Relaxed surfaces of Y2CrO6 (Pnma)

Miller indices refer to the conventional cell with roughly a = 5.5 Å, b = 5.7 Å, c = 15.4 Å. A slab's termination, or an adsorbate's site, needn't be the most stable one. Unless it was free, the lattice is the bulk crystal's, which may come from another functional.

A (001) slab with H added as an adsorbate (4 Cr, 1 H, 24 O and 8 Y atoms, net moment 1 μB), relaxed in r2SCAN with the first 11 atoms held:
37
Lattice="5.4913 0 0 0 5.6489 0 0 0 32.9401" pbc="T T F"
O 3.804 1.416 6.503
Cr 3.631 1.417 8.055
O 2.037 1.419 8.47
O 4.422 0.109 8.767
O 4.424 2.726 8.766
Y 0.518 1.415 10.217
Y 3.527 4.239 10.292
O 2.006 2.835 11.19
O 2.006 5.644 11.19
O 4.765 -0.001 11.498
O 4.766 2.829 11.499
Y 3.285 1.415 12.422
Y 0.733 4.239 12.452
O 1.79 0.117 13.986
O 1.787 2.71 13.982
O 4.949 1.41 14.14
O 4.485 4.233 14.175
Cr 0.992 1.414 14.65
Cr 4.509 4.235 15.802
O 1.006 1.419 16.278
O 0.553 4.231 16.304
O 3.712 2.941 16.482
O 3.717 5.531 16.473
Y 4.759 1.414 18.003
Y 2.227 4.214 18.03
O 0.736 5.645 18.898
O 0.738 2.816 18.953
O 3.493 2.805 19.305
O 3.501 5.633 19.276
Y 1.958 1.372 20.162
Y 5.02 4.246 20.212
O 1.093 5.452 21.577
O 1.067 2.834 21.744
O 3.602 4.312 22.176
Cr 1.763 4.16 22.529
H 4.099 4.265 23.004
O 1.443 4.413 24.045

A (001) slab with H added as an adsorbate (4 Cr, 1 H, 24 O and 8 Y atoms, net moment 1 μB), relaxed in r2SCAN with the first 11 atoms held:
37
Lattice="5.4913 0 0 0 5.6489 0 0 0 32.9401" pbc="T T F"
O 3.804 1.416 6.503
Cr 3.631 1.417 8.055
O 2.037 1.419 8.47
O 4.422 0.109 8.767
O 4.424 2.726 8.766
Y 0.518 1.415 10.217
Y 3.527 4.239 10.292
O 2.006 2.835 11.19
O 2.006 5.644 11.19
O 4.765 -0.001 11.498
O 4.766 2.829 11.499
Y 3.286 1.413 12.422
Y 0.733 4.237 12.452
O 1.803 0.106 13.981
O 1.781 2.697 13.985
O 4.952 1.379 14.14
O 4.504 4.212 14.179
Cr 0.995 1.394 14.65
Cr 4.519 4.225 15.807
O 1.012 1.392 16.278
O 0.561 4.255 16.319
O 3.741 2.923 16.477
O 3.704 5.514 16.472
Y 4.783 1.374 18.003
Y 2.229 4.239 18.037
O 0.75 2.792 18.894
O 0.755 5.626 19.021
O 3.504 0.001 19.277
O 3.515 2.807 19.259
Y 1.987 1.447 20.149
Y 4.998 4.186 20.244
O 1.098 3.006 21.574
O 1.018 0 21.872
O 3.57 4.259 22.044
H 0.681 0.547 22.593
Cr 1.995 4.156 22.566
O 1.69 3.969 24.091

A (001) slab with H added as an adsorbate (4 Cr, 1 H, 24 O and 8 Y atoms, net moment 1 μB), relaxed in r2SCAN with the first 11 atoms held:
37
Lattice="5.4913 0 0 0 5.6489 0 0 0 32.9401" pbc="T T F"
O 3.804 1.416 6.503
Cr 3.631 1.417 8.055
O 2.037 1.419 8.47
O 4.422 0.109 8.767
O 4.424 2.726 8.766
Y 0.518 1.415 10.217
Y 3.527 4.239 10.292
O 2.006 2.835 11.19
O 2.006 5.644 11.19
O 4.765 -0.001 11.498
O 4.766 2.829 11.499
Y 3.285 1.416 12.423
Y 0.732 4.239 12.453
O 1.788 0.115 13.987
O 1.784 2.707 13.983
O 4.948 1.407 14.141
O 4.479 4.228 14.166
Cr 0.991 1.411 14.653
Cr 4.496 4.23 15.794
O 1.004 1.414 16.281
O 0.539 4.228 16.303
O 3.698 2.935 16.469
O 3.704 5.527 16.458
Y 4.753 1.408 17.995
Y 2.203 4.215 18.023
O 0.719 5.639 18.926
O 0.724 2.81 18.959
O 3.48 5.641 19.249
O 3.481 2.804 19.277
Y 1.955 1.381 20.154
Y 4.977 4.242 20.229
O 1.078 2.912 21.701
O 1.044 5.521 21.658
O 3.488 4.373 22.019
Cr 1.889 4.22 22.384
O 1.613 4.315 24.118
H 1 5.015 24.385

A (001) slab with H added as an adsorbate (4 Cr, 1 H, 24 O and 8 Y atoms, net moment 1 μB), relaxed in r2SCAN with the first 11 atoms held:
37
Lattice="5.4913 0 0 0 5.6489 0 0 0 32.9401" pbc="T T F"
O 3.804 1.416 6.503
Cr 3.631 1.417 8.055
O 2.037 1.419 8.47
O 4.422 0.109 8.767
O 4.424 2.726 8.766
Y 0.518 1.415 10.217
Y 3.527 4.239 10.292
O 2.006 2.835 11.19
O 2.006 5.644 11.19
O 4.765 -0.001 11.498
O 4.766 2.829 11.499
Y 3.286 1.415 12.423
Y 0.733 4.239 12.453
O 1.789 0.117 13.986
O 1.787 2.709 13.983
O 4.95 1.409 14.14
O 4.482 4.232 14.166
Cr 0.992 1.413 14.652
Cr 4.499 4.234 15.794
O 1.006 1.416 16.279
O 0.542 4.232 16.302
O 3.702 2.94 16.468
O 3.706 5.531 16.459
Y 4.755 1.412 17.995
Y 2.208 4.22 18.022
O 0.723 5.643 18.923
O 0.727 2.815 18.957
O 3.485 2.807 19.275
O 3.484 5.644 19.251
Y 1.958 1.386 20.151
Y 4.983 4.245 20.228
O 1.085 2.913 21.701
O 1.057 5.523 21.652
O 3.497 4.365 22.026
Cr 1.896 4.222 22.385
O 1.606 4.318 24.115
H 0.898 4.928 24.359

A (001) slab (4 Cr, 24 O and 8 Y atoms), relaxed in r2SCAN with the first 11 atoms held:
36
Lattice="5.4913 0 0 0 5.6489 0 0 0 32.9401" pbc="T T F"
O 3.804 1.416 6.503
Cr 3.631 1.417 8.055
O 2.037 1.419 8.47
O 4.422 0.109 8.767
O 4.424 2.726 8.766
Y 0.518 1.415 10.217
Y 3.527 4.239 10.292
O 2.006 2.835 11.19
O 2.006 5.644 11.19
O 4.765 -0.001 11.498
O 4.766 2.829 11.499
Y 3.286 1.415 12.423
Y 0.732 4.239 12.453
O 1.791 0.118 13.985
O 1.789 2.71 13.985
O 4.952 1.412 14.139
O 4.489 4.236 14.171
Cr 0.994 1.413 14.652
Cr 4.502 4.237 15.799
O 1.008 1.414 16.28
O 0.545 4.238 16.311
O 3.707 2.941 16.466
O 3.706 5.533 16.465
Y 4.764 1.412 17.997
Y 2.211 4.236 18.028
O 0.731 0.002 18.952
O 0.731 2.821 18.952
O 3.491 0.006 19.259
O 3.491 2.816 19.261
Y 1.97 1.412 20.159
Y 4.978 4.236 20.233
O 1.072 2.927 21.685
O 1.072 5.545 21.685
O 3.458 4.237 21.982
Cr 1.863 4.236 22.397
O 1.689 4.236 23.949
